Relaxed structures from a DFT study of C on Si's site near the interface of SiO2 on 4H-SiC(1-100)

They can include metastable forms and reference structures, such as a clean host or a free molecule. Learned potentials proposed many of the starting structures, and made any amorphous part.

A periodic cell (C81H4O69Si111, charge -2), relaxed in r2SCAN:
265
Lattice="12.3112 0 0 0 10.0772 0 -0.1149 0.7693 25.09" pbc="T T T"
Si 7.646 5.154 0.201
Si 4.554 5.267 0.187
C 7.784 7.058 0.215
C 1.522 7.176 0.243
C 4.635 7.182 0.162
H 3.103 10.028 0.201
Si 1.502 5.284 0.327
Si 10.771 5.132 0.36
C 10.768 7.025 0.374
Si 3.053 2.77 1.139
C 9.175 4.526 1.13
C 6.098 4.564 1.058
Si 6.191 7.763 1.078
Si 0.006 2.637 1.167
Si 6.123 2.678 1.157
Si 9.208 2.68 1.238
C 0.012 4.524 1.177
C 3.059 4.667 1.19
Si 9.24 7.746 1.212
Si -0.003 7.751 1.192
Si 3.088 7.756 1.152
C 3.089 9.622 1.222
C 6.199 9.645 1.176
C 9.223 9.638 1.179
C 12.275 9.628 1.18
C 1.552 2.077 2.033
C 4.577 2.095 2.019
Si 1.534 0.183 2.055
Si 4.636 0.195 2.071
Si 7.7 0.174 2.118
Si 10.761 0.165 2.098
C 7.658 2.073 2.077
C 10.768 2.062 2.071
Si 6.133 5.209 2.895
Si 9.198 5.197 2.931
C 0.003 7.085 2.939
C 3.087 7.132 2.93
C 6.173 7.107 2.864
Si -0.013 5.186 2.962
Si 3.068 5.244 2.964
C 9.231 7.092 2.951
Si 1.528 2.693 3.829
Si 4.595 2.703 3.824
C 1.529 4.585 3.844
C 4.605 4.598 3.819
C 7.662 4.578 3.808
C 10.742 4.56 3.815
Si 1.538 7.741 3.834
Si 7.691 7.728 3.837
Si 4.638 7.758 3.812
C 1.539 9.627 3.823
C 10.782 9.599 3.821
Si 7.676 2.686 3.852
Si 10.748 2.673 3.85
Si 10.775 7.714 3.85
C 4.65 9.643 3.855
C 7.706 9.609 3.855
Si -0.006 0.159 4.728
Si 3.083 0.178 4.733
C 9.212 2.038 4.717
C -0.014 2.063 4.711
C 3.059 2.078 4.706
C 6.133 2.079 4.71
Si 6.204 0.184 4.794
Si 9.248 10.206 4.778
Si 1.511 5.224 5.623
Si 4.607 5.242 5.603
Si 7.674 5.212 5.604
Si 10.73 5.177 5.609
C 1.535 7.115 5.608
C 7.695 7.101 5.599
C 10.77 7.054 5.601
C 4.635 7.15 5.594
C 9.359 9.571 6.433
Si 9.152 2.552 6.53
Si 3.034 2.71 6.481
Si 6.104 2.693 6.493
Si 12.266 2.685 6.492
C 9.184 4.51 6.496
C 3.056 4.604 6.495
C 6.127 4.585 6.475
C 12.275 4.574 6.5
Si -0.023 7.734 6.491
Si 3.08 7.765 6.49
Si 6.192 7.805 6.499
Si 9.241 7.788 6.478
C 0.021 9.617 6.497
C 3.083 9.645 6.502
C 6.226 9.701 6.6
C 4.555 2.101 7.339
C 7.534 1.895 7.431
C 1.492 2.077 7.362
C 10.752 2.054 7.399
Si 10.742 10.219 7.353
Si 1.532 10.254 7.371
Si 4.667 10.294 7.413
C 6.999 0.426 7.752
Si 6.119 5.24 8.234
Si 9.197 5.22 8.248
C 6.137 7.126 8.245
C 9.211 7.109 8.247
Si 3.047 5.234 8.281
Si 12.254 5.224 8.276
C -0.038 7.114 8.283
C 3.055 7.121 8.27
C 7.62 9.705 9.004
Si 1.474 2.698 9.126
Si 4.578 2.724 9.085
Si 7.618 2.706 9.125
C 7.644 4.596 9.092
Si 4.61 7.747 9.142
Si 1.506 7.751 9.146
Si 7.677 7.814 9.084
C 4.545 9.605 9.148
Si 10.735 2.705 9.167
C 1.482 4.591 9.152
C 4.596 4.614 9.174
C 10.72 4.601 9.204
Si 10.717 7.754 9.159
C 1.489 9.634 9.16
C 10.755 9.635 9.157
C 3.034 2.054 9.923
Si 6.107 10.312 9.88
Si 9.172 10.283 9.94
C 6.073 2.108 9.989
C 9.175 2.091 10.002
Si 3.04 10.227 10.013
C -0.031 2.101 10.106
Si -0.044 10.271 10.062
Si 7.634 5.267 10.823
Si 1.473 5.245 10.912
C 1.508 7.135 10.934
C 4.65 7.126 10.933
C 7.666 7.177 10.896
Si 4.639 5.24 10.981
Si 10.704 5.267 11
C 10.702 7.158 10.98
Si 3.019 2.709 11.61
Si 6.046 2.7 11.717
C 3.021 4.599 11.75
C 6.112 9.709 11.727
Si 9.186 2.697 11.765
C 9.106 4.58 11.76
Si 3.099 7.712 11.774
Si -0.048 7.774 11.796
Si 6.163 7.845 11.797
Si 9.158 7.841 11.83
C 3.051 9.581 11.809
C 9.185 9.713 11.774
Si -0.036 2.76 11.913
C 6.198 4.579 11.863
C 12.25 4.657 11.925
C -0.039 9.635 11.876
C 1.589 2.062 12.649
C 4.495 2.108 12.602
C 7.587 2.136 12.621
Si 4.585 10.29 12.636
Si 7.619 10.345 12.624
C 10.709 2.098 12.7
Si 1.545 10.235 12.68
Si 10.724 10.301 12.742
O 8.698 4.955 13.144
O 3.263 6.938 13.238
O 12.225 7.117 13.309
Si 2.973 5.346 13.447
O 6.379 7.514 13.437
Si 7.151 4.465 13.504
O 8.972 7.586 13.478
Si 0.067 5.519 13.598
H 10.634 2.479 13.727
O 7.308 2.854 13.886
O 2.092 2.533 13.96
H 4.613 9.843 14.049
Si 3.737 2.784 14.12
O 1.544 5.26 14.198
O 7.612 9.745 14.158
O 1.689 9.75 14.231
O 3.977 4.413 14.343
Si 7.652 8.118 14.294
O 10.785 9.835 14.333
O 11.373 5.111 14.804
O 6.649 5.136 14.86
O 4.164 2.086 15.495
O 2.77 7.76 15.744
Si 1.734 9.017 15.656
O 7.645 7.837 15.902
Si 11.165 9.429 15.852
O 0.211 8.532 15.957
Si 11.32 4.709 16.361
Si 6.095 5.175 16.365
O 5.064 6.43 16.447
O 10.998 3.124 16.466
O 9.947 8.7 16.602
O 11.506 0.642 16.758
Si 3.975 7.547 16.817
O 2.253 10.103 16.766
Si 4.176 2.858 16.91
O 5.469 3.8 16.953
O 2.942 3.889 17.097
O 10.106 5.479 17.085
O 4.61 9.048 17.087
O 0.429 4.954 17.15
Si 8.49 8.368 17.212
O 7.393 5.283 17.281
Si 11.689 2.047 17.453
O 0.926 2.444 17.702
Si 3.57 10.167 17.718
Si 1.519 3.949 17.835
O 4.147 1.594 17.939
Si 8.779 5.554 18.007
O 7.77 9.655 17.953
O 3.253 7.118 18.212
O 8.654 7.165 18.33
O 11.036 2.132 18.924
O 8.887 4.379 19.147
O 3.189 9.606 19.196
O 1.806 4.344 19.376
Si 8.021 10.206 19.492
Si 3.339 8.024 19.555
O 9.593 9.791 19.618
O 7.895 1.793 19.776
O 4.822 7.78 20.14
Si 8.562 3.259 20.312
O 11.7 8.161 20.356
Si 11.285 2.162 20.526
O 2.089 7.606 20.465
O 7.016 9.318 20.463
Si 10.672 9.375 20.748
Si 1.214 4.343 20.881
O 11.537 0.645 21.041
O 0.206 3.082 21.007
O 9.912 2.803 21.088
O 0.394 5.739 21.067
Si 0.62 7.348 21.083
Si 6.116 8.067 21.068
O 6.94 6.673 21.228
O 7.784 4.183 21.431
O 2.445 4.144 21.947
O 9.674 8.976 21.943
Si 7.808 5.652 22.166
O 9.25 6.43 22.331
O 5.499 8.335 22.526
O 0.641 7.9 22.582
Si 9.385 7.888 23.076
O 2.961 8.957 23.115
Si 2.76 4.504 23.504
Si 4.496 8.919 23.634
O 7.327 5.47 23.712
Si 1.433 8.789 23.662
O 0.793 10.302 23.67
O 4.995 10.483 23.746
O 4.112 5.415 23.753
O 7.668 0.888 23.865
O 10.519 0.866 23.887
O 1.475 5.42 23.907
O 8.005 8.225 23.901
H 10.711 5.493 24.035
O 10.665 8.118 24.042
Si 12.011 1.03 24.569
Si 6.197 1.104 24.58
Si 9.094 1.192 24.615
O 2.88 3.254 24.569
O -0.068 2.651 24.763
O 5.979 2.715 24.758
O 9.098 2.816 24.817

A periodic cell (C81H4O69Si111, charge -1, net moment 1 μB), relaxed in r2SCAN:
265
Lattice="12.3112 0 0 0 10.0772 0 -0.1149 0.7693 25.09" pbc="T T T"
Si 7.629 5.185 0.188
Si 4.532 5.298 0.175
C 7.765 7.089 0.201
C 1.494 7.202 0.242
C 4.607 7.212 0.154
H 3.032 10.048 0.177
Si 1.483 5.312 0.318
Si 10.756 5.163 0.353
C 10.748 7.054 0.374
C 6.078 4.596 1.047
Si 6.099 2.71 1.128
Si 3.029 2.801 1.124
C 9.159 4.561 1.124
Si 3.06 7.783 1.139
Si 6.166 7.793 1.054
C 6.168 9.676 1.146
Si 9.191 2.716 1.217
Si 12.301 2.669 1.159
C -0.005 4.557 1.177
C 3.038 4.697 1.185
Si 9.218 7.779 1.198
Si 12.284 7.781 1.193
C 3.045 9.65 1.201
C 9.199 9.674 1.166
C 12.238 9.659 1.195
Si 4.597 0.224 2.023
C 1.532 2.107 2.032
C 4.553 2.123 1.995
C 7.637 2.106 2.05
Si 1.502 0.213 2.053
Si 7.668 0.208 2.073
Si 10.724 0.207 2.099
C 10.749 2.103 2.062
C 6.151 7.137 2.848
Si 6.113 5.239 2.875
Si 9.184 5.234 2.916
C 9.21 7.128 2.943
C 3.058 7.16 2.926
Si 12.286 5.224 2.956
Si 3.048 5.273 2.954
C 12.286 7.124 2.951
Si 1.515 2.724 3.822
Si 4.572 2.733 3.792
Si 7.653 2.729 3.814
Si 10.745 2.727 3.828
C 1.514 4.616 3.844
C 4.588 4.627 3.806
C 7.647 4.616 3.792
C 10.73 4.617 3.817
Si 1.515 7.769 3.837
Si 4.613 7.777 3.793
Si 7.666 7.756 3.809
Si 10.741 7.757 3.848
C 7.67 9.64 3.812
C 1.501 9.656 3.832
C 4.603 9.662 3.802
C 10.729 9.642 3.854
Si 3.061 0.201 4.707
Si 6.149 0.214 4.696
Si 9.177 0.211 4.726
Si 12.269 0.201 4.731
C 3.049 2.098 4.696
C 6.11 2.102 4.657
C 9.205 2.101 4.682
C 12.28 2.099 4.707
Si 1.506 5.244 5.624
Si 7.659 5.238 5.587
Si 10.72 5.249 5.608
Si 4.605 5.25 5.594
C 1.512 7.142 5.617
C 7.668 7.128 5.582
C 4.628 7.167 5.588
C 10.716 7.159 5.626
Si 6.133 2.688 6.435
Si 3.05 2.714 6.474
Si 9.198 2.689 6.467
Si 12.267 2.716 6.487
C 3.058 4.61 6.492
C 6.131 4.583 6.461
C 9.192 4.586 6.478
C 12.262 4.611 6.495
Si 3.073 7.759 6.493
Si 6.184 7.804 6.505
Si 9.155 7.803 6.523
Si 12.265 7.76 6.514
C 3.084 9.647 6.485
C 12.24 9.647 6.505
C 6.302 9.733 6.492
C 9.03 9.735 6.519
C 7.663 0.344 6.924
C 7.662 1.893 7.246
C 4.597 2.088 7.323
C 1.495 2.088 7.353
C 10.738 2.098 7.392
Si 1.504 10.269 7.378
Si 4.668 10.275 7.371
Si 10.666 10.282 7.415
Si 6.135 5.212 8.234
Si 3.06 5.222 8.286
Si 9.196 5.216 8.263
Si 12.257 5.225 8.286
C 3.066 7.116 8.274
C 6.16 7.108 8.252
C 9.197 7.111 8.276
C 12.27 7.117 8.292
Si 7.665 2.579 9.077
Si 1.487 2.691 9.129
Si 4.606 2.691 9.084
C 7.657 4.518 9.07
C 1.489 4.582 9.148
Si 4.637 7.725 9.145
C 4.613 9.604 9.128
Si 10.739 2.7 9.189
C 4.613 4.582 9.166
C 10.724 4.594 9.209
Si 1.514 7.738 9.154
Si 10.716 7.742 9.187
Si 7.678 7.777 9.189
C 1.502 9.625 9.155
C 10.744 9.626 9.184
C 7.689 9.575 9.286
C 3.055 2.036 9.909
C 6.108 2.029 9.957
C 9.2 2.039 10.021
Si 3.073 10.214 10.003
Si 6.171 10.212 10.007
C -0.017 2.087 10.105
Si 9.18 10.223 10.061
Si -0.035 10.258 10.081
Si 7.648 5.181 10.832
Si 1.483 5.223 10.917
C 1.517 7.113 10.933
C 4.666 7.093 10.935
Si 4.653 5.201 10.98
Si 10.712 5.239 11.015
C 7.68 7.068 10.962
C 10.708 7.131 11
Si 3.038 2.679 11.609
Si 6.071 2.638 11.704
C 3.033 4.569 11.745
Si 9.206 2.649 11.787
C 9.125 4.523 11.771
Si -0.035 7.749 11.809
Si 3.112 7.681 11.773
Si 6.18 7.772 11.846
C 3.071 9.551 11.793
C 6.12 9.647 11.807
Si -0.019 2.735 11.925
C 6.205 4.51 11.855
C -0.047 4.633 11.927
Si 9.167 7.787 11.893
C -0.022 9.61 11.884
C 9.234 9.665 11.884
C 1.61 2.03 12.646
C 4.514 2.066 12.592
C 7.603 2.084 12.636
C 10.735 2.065 12.718
Si 1.565 10.202 12.68
Si 4.582 10.249 12.673
Si 7.647 10.292 12.691
Si 10.76 10.268 12.807
O 8.701 4.911 13.143
O 3.273 6.909 13.234
O 12.243 7.09 13.317
Si 2.987 5.316 13.448
Si 7.156 4.419 13.511
O 6.379 7.461 13.486
O 8.976 7.527 13.537
Si 0.081 5.49 13.608
H 10.66 2.468 13.738
O 7.309 2.809 13.89
O 2.121 2.5 13.952
Si 3.766 2.755 14.117
H 4.559 9.82 14.09
O 1.56 5.226 14.198
O 1.708 9.694 14.218
O 7.609 9.692 14.219
O 4 4.385 14.329
Si 7.654 8.062 14.349
O 10.852 9.832 14.396
O 11.381 5.075 14.802
O 6.659 5.094 14.865
O 4.196 2.065 15.492
O 2.796 7.727 15.745
Si 1.762 8.984 15.659
Si 11.196 9.397 15.915
O 7.649 7.784 15.95
O 0.244 8.503 15.991
Si 11.334 4.667 16.361
Si 6.115 5.145 16.377
O 11.028 3.076 16.454
O 5.081 6.396 16.456
O 9.959 8.657 16.618
O 2.288 10.09 16.74
Si 3.994 7.514 16.828
O 11.516 0.59 16.853
Si 4.197 2.83 16.915
O 5.489 3.772 16.965
O 2.958 3.855 17.101
O 0.447 4.919 17.137
O 10.122 5.433 17.092
O 4.63 9.014 17.097
Si 8.506 8.334 17.246
O 7.417 5.256 17.285
Si 11.702 2.025 17.483
O 0.943 2.414 17.726
Si 3.591 10.142 17.713
Si 1.533 3.922 17.837
O 4.175 1.564 17.937
Si 8.8 5.523 18.02
O 7.776 9.625 17.969
O 3.262 7.09 18.22
O 8.681 7.131 18.359
O 11.036 2.17 18.943
O 8.9 4.359 19.166
O 3.182 9.587 19.185
O 1.804 4.339 19.375
Si 8.024 10.201 19.499
Si 3.34 8.01 19.554
O 9.602 9.802 19.615
O 7.892 1.785 19.787
O 4.824 7.779 20.143
Si 8.563 3.246 20.329
O 11.705 8.167 20.34
Si 11.285 2.17 20.543
O 2.095 7.6 20.476
O 7.022 9.317 20.479
Si 10.683 9.383 20.738
Si 1.206 4.351 20.875
O 11.552 0.648 21.041
O 0.201 3.093 21.032
O 9.905 2.784 21.119
O 0.386 5.747 21.064
Si 0.617 7.353 21.073
Si 6.113 8.07 21.07
O 6.936 6.676 21.236
O 7.786 4.182 21.444
O 2.441 4.165 21.942
O 9.684 8.986 21.937
Si 7.806 5.654 22.164
O 9.245 6.438 22.344
O 5.487 8.341 22.53
O 0.62 7.917 22.574
Si 9.38 7.905 23.067
O 2.936 8.977 23.111
Si 2.743 4.53 23.492
Si 4.474 8.941 23.615
O 7.315 5.483 23.712
Si 1.407 8.808 23.652
O 0.772 10.322 23.685
O 4.971 10.507 23.72
O 7.649 0.921 23.849
O 4.095 5.44 23.751
O 10.502 0.89 23.881
O 1.459 5.446 23.903
O 8 8.256 23.894
H 10.703 5.517 24.033
O 10.656 8.144 24.044
Si 6.171 1.135 24.546
Si 11.987 1.056 24.568
Si 9.075 1.225 24.593
O 2.855 3.281 24.563
O 5.955 2.745 24.734
O -0.085 2.675 24.763
O 9.088 2.849 24.802

A periodic cell (C81H4O69Si111, charge -1, net moment 1 μB), relaxed in r2SCAN:
265
Lattice="12.3112 0 0 0 10.0772 0 -0.1149 0.7693 25.09" pbc="T T T"
Si 7.643 5.158 0.197
Si 4.551 5.27 0.183
C 7.781 7.062 0.214
C 1.519 7.178 0.245
C 4.631 7.185 0.162
H 3.1 10.031 0.203
Si 1.5 5.287 0.324
Si 10.769 5.136 0.357
C 10.765 7.028 0.375
Si 3.05 2.775 1.135
C 9.172 4.531 1.131
C 6.095 4.568 1.06
Si 3.085 7.758 1.147
Si 6.187 7.766 1.072
Si 0.003 2.641 1.165
Si 6.12 2.683 1.154
Si 9.206 2.685 1.236
C 0.009 4.528 1.177
C 3.056 4.67 1.192
Si 9.236 7.75 1.21
Si -0.006 7.754 1.189
C 3.085 9.625 1.225
C 6.195 9.649 1.178
C 9.217 9.643 1.184
C 12.269 9.631 1.185
Si 1.528 0.187 2.05
C 1.549 2.08 2.034
C 4.574 2.098 2.02
Si 4.633 0.199 2.065
Si 7.694 0.179 2.115
Si 10.755 0.171 2.097
C 7.654 2.078 2.079
C 10.764 2.067 2.073
Si 6.131 5.213 2.889
Si 9.197 5.202 2.926
C -0.001 7.09 2.941
C 3.083 7.136 2.931
C 6.17 7.111 2.864
Si -0.014 5.19 2.958
Si 3.066 5.248 2.96
C 9.227 7.097 2.953
Si 1.526 2.698 3.824
Si 4.591 2.708 3.817
Si 7.674 2.695 3.845
Si 10.75 2.681 3.844
C 1.527 4.588 3.845
C 4.603 4.603 3.819
C 7.66 4.585 3.809
C 10.74 4.567 3.816
Si 1.535 7.742 3.83
Si 7.687 7.731 3.832
Si 10.771 7.718 3.846
Si 4.635 7.757 3.807
C 1.533 9.629 3.824
C 10.773 9.605 3.83
C 4.646 9.644 3.858
C 7.698 9.614 3.863
Si -0.011 0.166 4.725
Si 3.075 0.182 4.716
C 9.211 2.048 4.718
C -0.015 2.068 4.712
C 3.058 2.08 4.707
C 6.13 2.085 4.706
Si 6.195 0.197 4.782
Si 9.242 10.217 4.772
Si 1.51 5.223 5.62
Si 4.61 5.238 5.6
Si 7.67 5.216 5.6
Si 10.733 5.186 5.604
C 1.531 7.115 5.609
C 7.688 7.11 5.601
C 10.766 7.066 5.604
C 4.636 7.152 5.596
C 9.331 9.583 6.449
Si 9.173 2.587 6.517
Si 3.037 2.712 6.478
Si 6.112 2.681 6.484
Si 12.27 2.69 6.488
C 9.186 4.526 6.496
C 3.058 4.604 6.498
C 6.13 4.577 6.478
C 12.274 4.579 6.5
Si -0.025 7.735 6.493
Si 3.074 7.75 6.487
Si 6.188 7.799 6.503
Si 9.238 7.782 6.479
C 0.011 9.62 6.496
C 3.07 9.634 6.49
C 6.24 9.73 6.625
C 4.564 2.089 7.341
C 7.574 1.889 7.407
C 1.495 2.078 7.362
C 10.753 2.062 7.399
Si 10.742 10.229 7.359
Si 1.519 10.258 7.373
Si 4.599 10.277 7.381
C 7.293 0.338 7.581
Si 6.118 5.232 8.234
C 6.135 7.122 8.246
Si 3.047 5.232 8.283
Si 9.197 5.222 8.251
Si 12.254 5.226 8.277
C 3.055 7.124 8.273
C 9.206 7.117 8.252
C 12.271 7.117 8.285
C 7.598 9.734 8.976
Si 1.474 2.701 9.127
Si 4.575 2.72 9.087
Si 7.629 2.691 9.122
C 7.644 4.585 9.087
Si 4.611 7.744 9.142
Si 7.668 7.808 9.085
C 4.565 9.624 9.138
Si 10.74 2.712 9.17
C 1.482 4.592 9.152
C 4.598 4.608 9.173
C 10.72 4.606 9.205
Si 1.503 7.749 9.15
Si 10.718 7.753 9.165
C 1.49 9.634 9.159
C 10.747 9.637 9.159
C 3.036 2.056 9.923
C 6.077 2.089 9.98
C 9.18 2.095 10.007
Si 3.039 10.234 10.014
Si 6.099 10.289 9.972
Si 9.177 10.293 9.952
C -0.03 2.102 10.107
Si -0.045 10.274 10.068
Si 7.635 5.258 10.82
Si 1.472 5.244 10.916
C 1.507 7.134 10.934
C 4.65 7.126 10.931
C 7.666 7.175 10.892
Si 4.636 5.236 10.981
Si 10.706 5.267 11.005
C 10.702 7.158 10.982
Si 3.019 2.71 11.614
Si 6.048 2.697 11.717
C 3.022 4.598 11.75
C 6.12 9.692 11.748
Si 9.191 2.699 11.773
C 9.106 4.581 11.762
Si 3.097 7.709 11.777
Si -0.047 7.772 11.801
Si 6.164 7.822 11.809
Si 9.16 7.837 11.836
C 3.055 9.579 11.804
C 9.184 9.71 11.774
Si -0.034 2.762 11.918
C 6.198 4.574 11.857
C 12.251 4.658 11.927
C -0.037 9.634 11.875
C 4.498 2.104 12.6
C 7.589 2.132 12.621
Si 4.579 10.289 12.648
Si 7.632 10.344 12.642
C 1.592 2.061 12.651
C 10.711 2.096 12.703
Si 1.546 10.233 12.685
Si 10.73 10.3 12.75
O 8.693 4.958 13.141
O 3.269 6.937 13.237
O 12.225 7.116 13.31
O 6.381 7.505 13.442
Si 7.149 4.464 13.51
Si 2.974 5.345 13.451
O 8.97 7.583 13.477
Si 0.066 5.518 13.607
H 10.639 2.477 13.731
O 7.304 2.851 13.881
O 2.099 2.533 13.957
Si 3.743 2.784 14.126
H 4.624 9.83 14.053
O 1.546 5.259 14.197
O 1.702 9.74 14.226
O 7.61 9.737 14.165
O 3.984 4.412 14.336
Si 7.654 8.108 14.307
O 10.781 9.826 14.331
O 11.37 5.108 14.804
O 6.642 5.134 14.86
O 4.175 2.083 15.494
O 2.771 7.753 15.744
Si 1.737 9.012 15.661
O 7.646 7.83 15.908
O 0.21 8.53 15.948
Si 11.165 9.426 15.857
Si 11.32 4.707 16.367
Si 6.095 5.173 16.373
O 5.064 6.427 16.447
O 10.997 3.123 16.466
O 9.944 8.697 16.599
O 11.507 0.643 16.75
Si 3.974 7.542 16.823
O 2.254 10.102 16.762
Si 4.179 2.853 16.916
O 5.471 3.797 16.955
O 2.943 3.883 17.09
O 0.434 4.953 17.144
O 10.109 5.482 17.088
O 4.608 9.044 17.087
Si 8.492 8.366 17.222
O 7.401 5.282 17.275
Si 11.688 2.046 17.454
O 0.926 2.442 17.699
Si 3.569 10.162 17.721
Si 1.52 3.947 17.833
O 4.148 1.589 17.939
Si 8.782 5.551 18.012
O 7.768 9.654 17.953
O 3.252 7.113 18.216
O 8.655 7.162 18.336
O 11.034 2.126 18.923
O 8.887 4.377 19.149
O 3.184 9.601 19.196
O 1.807 4.343 19.372
Si 8.019 10.207 19.494
Si 3.335 8.02 19.559
O 9.591 9.788 19.617
O 7.895 1.792 19.777
O 4.819 7.779 20.145
Si 8.562 3.257 20.314
O 11.696 8.157 20.358
Si 11.286 2.159 20.525
O 2.086 7.604 20.469
O 7.014 9.318 20.464
Si 10.67 9.374 20.747
Si 1.213 4.34 20.877
O 0.209 3.077 21.004
O 11.536 10.719 21.044
O 9.913 2.801 21.089
O 0.392 5.735 21.068
Si 0.615 7.343 21.082
Si 6.115 8.068 21.067
O 6.94 6.674 21.231
O 7.785 4.182 21.435
O 2.444 4.143 21.945
O 9.672 8.98 21.946
Si 7.807 5.65 22.165
O 9.248 6.429 22.34
O 5.502 8.339 22.529
O 0.635 7.896 22.584
Si 9.382 7.891 23.075
O 2.957 8.957 23.116
Si 2.757 4.504 23.499
Si 4.493 8.922 23.629
O 7.322 5.47 23.713
Si 1.428 8.788 23.657
O 0.79 10.302 23.676
O 4.109 5.415 23.755
O 4.987 10.486 23.751
O 7.663 0.89 23.868
O 10.514 0.866 23.893
O 1.473 5.419 23.909
O 8.005 8.232 23.906
H 10.708 5.493 24.035
O 10.662 8.121 24.045
Si 12.007 1.032 24.567
Si 6.191 1.108 24.576
Si 9.089 1.195 24.613
O 2.878 3.256 24.571
O -0.072 2.653 24.766
O 5.976 2.719 24.759
O 9.094 2.819 24.819
